Relaxed point defects in Ag2ZnSnTeS3 (Cm)

Each is one defect in a periodic cell, named by the atoms that it adds and removes. Nearby atoms may have rearranged, and its site needn't be the most stable one. Unless it was free, the lattice is the bulk crystal's, which may come from another functional.

Zn in place of one Ag atom (Ag11S18Sn6Te6Zn7, charge +1), loosely relaxed in r2SCAN+rVV10:
48
Lattice="8.107 -3.8902 6.1826 -8.1132 3.8902 6.1965 -8.1101 -7.7804 0.0069" pbc="T T T"
S -6.19 -5.889 1.372
S -2.001 -2.008 1.454
Zn -6 -7.818 2.797
Zn -1.927 -3.909 2.835
Sn -6.155 -3.877 2.885
Sn -2.009 -0.033 2.882
S -4.146 -7.756 4.222
S -8.169 -3.907 4.207
S -0.054 -3.883 4.225
S -4.037 -0.002 4.191
Te -11.943 -3.957 4.538
Te -3.968 -3.899 4.526
Te -7.943 -0.064 4.543
Te -7.961 -7.783 4.551
Te 0.118 -7.72 4.594
Te 4.155 -3.867 4.598
Zn 0.015 -9.846 6.111
Ag -4.104 -9.354 6.221
Ag 4.054 -6.167 6.175
Ag -4.137 -6.148 6.195
Ag -8.133 -5.511 6.175
Ag -0.026 -5.41 6.23
Ag -8.119 -2.319 6.215
Ag -0.031 -2.272 6.196
Ag -12.188 -1.725 6.195
Ag -4.02 -1.617 6.188
Ag -4.012 1.564 6.196
Ag -8.098 2.147 6.178
S -1.893 -9.725 7.524
S -2.062 -5.833 7.638
S 2.042 -5.791 7.638
S -6.043 1.94 7.643
S -10.093 -5.897 7.726
S -6.119 -5.812 7.726
S -10.138 -1.951 7.686
S -6.056 -1.997 7.687
S -1.999 -1.882 7.742
S 2.008 -1.918 7.716
Zn -1.876 -7.773 8.935
Zn 2.176 -3.883 9.014
Sn -10.219 -3.912 9.135
Zn -5.919 -3.9 9.058
Sn -2.063 -3.894 9.14
Sn -6.123 -0.012 9.122
Zn -1.906 0.012 9.142
Sn -6.109 -7.752 9.206
S -4.084 -3.928 10.472
S -8.134 -7.674 10.647

Zn in place of one Sn atom (Ag12S18Sn5Te6Zn7, charge -2), relaxed in r2SCAN+rVV10:
48
Lattice="8.107 -3.8902 6.1826 -8.1132 3.8902 6.1965 -8.1101 -7.7804 0.0069" pbc="T T T"
S -6.081 -5.883 1.485
S -2.015 -1.968 1.495
Zn -1.893 -3.964 2.791
Zn -5.85 -7.783 2.895
Sn -6.115 -3.913 2.926
Sn -2.047 0.004 2.938
S -4.008 -7.778 4.2
S -0.04 -3.856 4.245
S -4.092 0.018 4.242
S -8.142 -3.896 4.254
Te 0.018 -7.782 4.449
Te -7.955 -7.754 4.548
Te -12.03 -3.9 4.574
Te -3.914 -3.876 4.552
Te 4.198 -3.9 4.55
Te -7.966 -0.031 4.564
Ag -0.012 -9.946 6.131
Ag -4.089 -9.335 6.134
Ag -4.069 -6.222 6.138
Ag -0.016 -5.611 6.116
Ag 4.038 -6.167 6.186
Ag -0.013 -2.235 6.191
Ag -4.069 -1.619 6.193
Ag -8.113 2.257 6.192
Ag -8.167 -5.513 6.254
Ag -8.189 -2.298 6.254
Ag -12.109 -1.622 6.254
Ag -3.99 1.605 6.253
S -2.034 -9.709 7.659
S -2.015 -5.861 7.669
S -10.132 -5.815 7.733
S -6.042 -5.797 7.675
S 2.024 -5.813 7.671
S -10.141 -1.965 7.737
S -6.066 -1.967 7.687
S 2.049 -1.975 7.675
S -2.015 -1.924 7.696
S -6.071 1.974 7.683
Zn -1.902 -7.794 9.023
Zn 2.151 -3.901 9.023
Zn -1.9 0.08 8.987
Sn -6.123 -7.762 9.12
Zn -10.22 -3.891 9.081
Zn -6.052 -3.887 9.108
Sn -2.077 -3.902 9.133
Sn -6.121 0.003 9.132
S -4.109 -3.916 10.437
S -0.04 -0.022 10.428

Zn in place of one Sn atom (Ag12S18Sn5Te6Zn7, charge -1, atomic moments summing to 0.7 μB), relaxed in r2SCAN+rVV10:
48
Lattice="8.107 -3.8902 6.1826 -8.1132 3.8902 6.1965 -8.1101 -7.7804 0.0069" pbc="T T T"
S -6.059 -5.873 1.475
S -1.999 -1.978 1.501
Zn -1.892 -3.967 2.806
Zn -5.881 -7.776 2.878
Sn -6.107 -3.913 2.925
Sn -2.051 0.001 2.93
S -4.013 -7.791 4.18
S -4.093 0.005 4.247
S -8.133 -3.901 4.257
S -0.033 -3.899 4.272
Te 0.003 -7.783 4.45
Te -7.964 -7.756 4.555
Te -12.035 -3.895 4.592
Te -3.915 -3.909 4.576
Te 4.19 -3.878 4.577
Te -7.978 -0.033 4.567
Ag -4.102 -9.31 6.121
Ag -4.095 -6.264 6.117
Ag -0.016 -5.616 6.139
Ag -0.004 -9.946 6.151
Ag 4.057 -6.18 6.19
Ag -8.169 -5.503 6.25
Ag -8.193 -2.312 6.245
Ag -0.009 -2.237 6.179
Ag -12.081 -1.591 6.232
Ag -4.061 -1.617 6.188
Ag -3.989 1.594 6.241
Ag -8.107 2.258 6.168
S -2.044 -9.7 7.664
S -2.036 -5.869 7.67
S -10.133 -5.825 7.727
S -6.044 -5.797 7.679
S 2.035 -5.814 7.676
S -10.135 -1.958 7.737
S -6.067 -1.966 7.687
S 2.045 -1.971 7.681
S -2.009 -1.914 7.696
S -6.074 1.974 7.678
Zn -1.908 -7.792 9.036
Zn -10.222 -3.894 9.041
Zn 2.146 -3.9 9.027
Zn -1.903 0.082 8.995
Sn -6.106 -7.76 9.128
Zn -6.046 -3.885 9.098
Sn -2.074 -3.897 9.12
Sn -6.119 0.005 9.123
S -4.109 -3.889 10.437
S -8.147 -7.756 10.454

Sn in place of one S atom (Ag12S17Sn7Te6Zn6, charge -2), loosely relaxed in r2SCAN+rVV10:
48
Lattice="8.107 -3.8902 6.1826 -8.1132 3.8902 6.1965 -8.1101 -7.7804 0.0069" pbc="T T T"
Sn -5.492 -5.747 0.826
S -2.086 -1.952 1.649
Zn -6.41 -7.859 2.345
Sn -6.18 -3.868 2.846
Zn -1.945 -3.882 3.007
Sn -2.197 0.057 3.058
Sn -2.059 -7.826 3.339
S -4.538 -7.671 3.847
S -8.24 -3.821 4.242
S -0.044 -4.002 4.402
Te -8.01 -7.681 4.496
Te 4.188 -3.877 4.528
Te -7.979 -0.005 4.521
S -4.142 0.117 4.469
Te -12.054 -3.819 4.559
Te -4.024 -3.803 4.627
Te 0.836 -8.182 5.178
Ag -4.403 -9.205 5.828
Ag -4.245 -6.257 5.95
Ag -11.151 -1.271 5.894
Ag -8.519 2.257 6.021
Ag 0.264 -2.165 6.072
Ag 4.02 -6.154 6.248
Ag 0.062 -5.731 6.209
Ag -8.211 -5.419 6.244
Ag -8.176 -2.284 6.21
Ag -4.095 -1.628 6.345
Ag -4.214 1.862 6.414
Ag 0.033 -10.541 6.72
S -2.1 -5.978 7.516
S -1.855 -1.888 7.512
S -2.204 -9.756 7.64
S -6.39 1.634 7.586
S -10.202 -5.797 7.71
S -6.097 -5.809 7.682
S 2.131 -1.915 7.735
S 2.067 -5.589 7.786
S -6.101 -2.167 7.797
S -9.934 -1.904 7.926
Sn -1.891 -3.932 8.851
Zn -1.956 0.015 8.895
Zn -1.939 -7.836 8.979
Sn -6.175 -7.732 9.172
Zn -5.862 -4.051 9.199
Zn 2.228 -3.781 9.15
Sn -6.183 -0.165 9.187
S -3.819 -3.714 10.252
S -8.262 -7.705 10.398

Sn in place of one S atom (Ag12S17Sn7Te6Zn6, charge -1, atomic moments summing to 0.6 μB), loosely relaxed in r2SCAN+rVV10:
48
Lattice="8.107 -3.8902 6.1826 -8.1132 3.8902 6.1965 -8.1101 -7.7804 0.0069" pbc="T T T"
Sn -5.783 -5.848 0.908
S -2.049 -1.939 1.61
Zn -6.016 -7.955 2.622
Sn -6.168 -3.833 2.85
Zn -1.999 -3.837 2.99
Sn -2.095 0.025 3.058
Sn -1.884 -7.771 3.224
S -4.246 -7.799 4.109
S -8.194 -3.779 4.282
S -0.096 -3.992 4.367
S -4.086 0.039 4.405
Te -7.883 -7.647 4.477
Te 4.193 -3.905 4.534
Te -7.96 -0.026 4.532
Te -12.061 -3.862 4.557
Te -4.048 -3.788 4.638
Te 0.839 -8.163 5.142
Ag -11.49 -1.354 5.84
Ag -4.131 -6.19 6.03
Ag -4.116 -9.333 6.1
Ag 0.139 -2.14 6.056
Ag -0.403 -10.433 6.174
Ag 4.033 -6.175 6.244
Ag 0.076 -5.67 6.215
Ag -8.211 -5.398 6.231
Ag -8.304 2.203 6.152
Ag -8.421 -2.236 6.257
Ag -4.121 1.7 6.313
Ag -4.244 -1.648 6.383
S -1.953 -1.879 7.472
S -2.05 -5.925 7.559
S -6.086 -5.796 7.642
S -6.238 1.721 7.648
S -2.134 -9.701 7.744
S -10.18 -5.799 7.709
S 2.067 -1.922 7.694
S 2.089 -5.588 7.762
S -6.273 -2.117 7.782
S -10.253 -1.839 7.866
Sn -1.877 -3.869 8.884
Zn -1.991 0.007 8.878
Zn -1.891 -7.735 9.043
Sn -6.147 -7.729 9.111
Zn -5.855 -4.019 9.11
Zn 2.234 -3.765 9.124
Sn -6.196 -0.145 9.213
S -3.856 -3.669 10.214
S -0.134 -0.128 10.305

Sn in place of one Ag atom (Ag11S18Sn7Te6Zn6, charge +1), relaxed in r2SCAN+rVV10:
48
Lattice="8.107 -3.8902 6.1826 -8.1132 3.8902 6.1965 -8.1101 -7.7804 0.0069" pbc="T T T"
S -2.019 -1.943 1.487
S -5.974 -5.757 1.571
Zn -1.888 -3.867 2.839
Zn -5.957 -7.771 2.883
Sn -6.079 -3.76 3.013
Sn -2.107 -0.015 3
S -4.1 -7.748 4.28
S -0.039 -3.958 4.263
S -8.124 -3.881 4.28
S -4.152 0 4.261
Te 4.283 -3.947 4.475
Te -7.987 -7.778 4.573
Te -12.114 -3.869 4.572
Te -3.868 -3.827 4.579
Te -7.97 0.004 4.553
Te 0.123 -7.897 4.652
Ag -3.941 -9.489 6.084
Ag -4.002 -6.085 6.173
Ag 4.033 -6.141 6.217
Ag -0.029 -5.558 6.209
Ag -8.102 -5.515 6.2
Ag -8.164 -2.251 6.196
Ag 0.007 -2.298 6.167
Ag -12.11 -1.587 6.196
Ag -4.243 -1.604 6.238
Ag -4.125 1.627 6.17
Ag -8.1 2.232 6.19
Sn -0.012 -10.389 6.339
S -2.074 -1.967 7.531
S 2.123 -2.013 7.525
S -10.156 -5.824 7.602
S -6.036 -5.754 7.617
S -2.019 -5.836 7.709
S 2.031 -5.762 7.666
S -10.115 -1.94 7.737
S -6.068 1.98 7.718
S -2.101 -9.594 7.814
S -6.17 -2.001 7.76
Zn -1.935 -0.03 8.818
Sn -6.061 -7.804 8.936
Zn 2.127 -3.831 8.992
Sn -10.211 -3.936 9.135
Zn -5.915 -3.933 9.075
Sn -2.06 -3.831 9.104
Zn -1.919 -7.646 9.153
Sn -6.112 0.002 9.166
S -0.028 -0.179 10.106
S -4.07 -3.862 10.456

Sn in place of one Zn atom (Ag12S18Sn7Te6Zn5, charge +2), loosely relaxed in r2SCAN+rVV10:
48
Lattice="8.107 -3.8902 6.1826 -8.1132 3.8902 6.1965 -8.1101 -7.7804 0.0069" pbc="T T T"
S -6.076 -5.811 1.441
S -1.986 -1.978 1.459
Zn -1.906 -3.887 2.822
Sn -5.976 -7.783 2.906
Sn -2.151 -0.004 2.862
Sn -6.107 -3.781 2.986
S -8.154 -3.926 4.235
S -0.046 -3.855 4.225
S -4.117 -0.034 4.242
S -3.99 -7.768 4.311
Te 0.173 -7.742 4.572
Te -12.021 -3.903 4.554
Te -3.897 -3.911 4.557
Te 4.208 -3.869 4.55
Te -7.955 -0.04 4.574
Te 0.023 -0.014 4.654
Ag -0.043 -10.032 6.127
Ag -12.139 -1.634 6.146
Ag -4.039 1.615 6.145
Ag -8.139 2.25 6.124
Ag -4.073 -9.445 6.246
Ag 4.06 -6.135 6.185
Ag -0.016 -5.45 6.183
Ag -8.123 -5.435 6.237
Ag -8.134 -2.314 6.189
Ag -4.065 -1.651 6.191
Ag -4.059 -6.104 6.269
Ag -0.03 -2.372 6.255
S 2.041 -5.789 7.64
S -6.08 1.919 7.632
S -1.99 -9.688 7.66
S -10.144 -5.879 7.669
S -1.993 -5.856 7.677
S -6.091 -5.815 7.681
S -6.079 -2 7.655
S 2.022 -1.967 7.667
S -10.136 -1.917 7.665
S -2.034 -1.922 7.682
Zn -1.913 -7.769 9.019
Zn -5.928 -3.913 9.033
Zn 2.125 -3.88 9.016
Zn -1.896 -0.017 9.026
Sn -6.119 -7.785 9.132
Sn -10.058 -3.895 9.073
Sn -2.052 -3.892 9.142
Sn -6.11 -0.109 9.174
S -4.087 -3.866 10.444
S -0.043 0.006 10.419
